Relaxed surfaces of MoTa2O6 (P42/mnm)

Miller indices refer to the conventional cell with roughly a = 4.9 Å, c = 9.1 Å. A slab's termination, or an adsorbate's site, needn't be the most stable one. Unless it was free, the lattice is the bulk crystal's, which may come from another functional.

A (001) slab (8 Mo, 48 O and 16 Ta atoms, net moment 4 μB), relaxed in r2SCAN with the first 42 atoms held:
72
Lattice="4.9245 0 0 0 9.8491 0 0 0 32.3621" pbc="T T F"
O 0.936 0.936 11.816
Mo 2.462 2.462 11.816
O 3.989 3.989 11.816
O 0.936 5.86 11.816
Mo 2.462 7.387 11.816
O 3.989 8.914 11.816
O 3.522 1.403 13.322
O 1.403 3.522 13.322
O 3.522 6.327 13.322
O 1.403 8.446 13.322
Ta 0 0 13.368
Ta 0 4.925 13.368
Ta 2.462 2.462 14.628
Ta 2.462 7.387 14.628
O 1.059 1.059 14.675
O 3.865 3.865 14.675
O 1.059 5.984 14.675
O 3.865 8.79 14.675
Mo 0 0 16.181
O 3.398 1.527 16.181
O 1.527 3.398 16.181
Mo 0 4.925 16.181
O 3.398 6.451 16.181
O 1.527 8.322 16.181
O 1.059 1.059 17.688
Ta 2.462 2.462 17.734
O 3.865 3.865 17.688
O 1.059 5.984 17.688
Ta 2.462 7.387 17.734
O 3.865 8.79 17.688
Ta 0 0 18.994
O 3.522 1.403 19.04
O 1.403 3.522 19.04
Ta 0 4.925 18.994
O 3.522 6.327 19.04
O 1.403 8.446 19.04
O 0.936 0.936 20.547
Mo 2.462 2.462 20.547
O 3.989 3.989 20.547
O 0.936 5.86 20.547
Mo 2.462 7.387 20.547
O 3.989 8.914 20.547
O 2.513 2.747 7.181
O 2.89 6.79 7.219
Mo 3.013 4.767 7.286
O 1.05 0.966 8.942
Ta 2.357 2.328 8.966
O 3.829 3.965 8.974
Ta 2.582 7.344 8.967
O 3.83 8.83 9.001
O 1.056 5.978 9.051
O 3.555 1.431 10.207
O 1.372 3.447 10.206
O 1.401 8.407 10.2
Ta 0.006 9.793 10.24
Ta 0.053 4.927 10.25
O 3.543 6.361 10.286
Ta 4.919 4.981 22.123
O 1.381 8.413 22.076
Ta 4.872 9.847 22.112
O 3.552 1.478 22.157
O 1.369 3.494 22.155
O 3.524 6.367 22.162
O 3.868 8.795 23.311
O 1.096 0.96 23.388
Ta 2.568 2.597 23.396
O 3.874 3.959 23.421
O 1.094 5.944 23.362
Ta 2.343 7.43 23.395
Mo 1.912 0.158 25.076
O 2.034 7.984 25.143
O 2.412 2.177 25.181
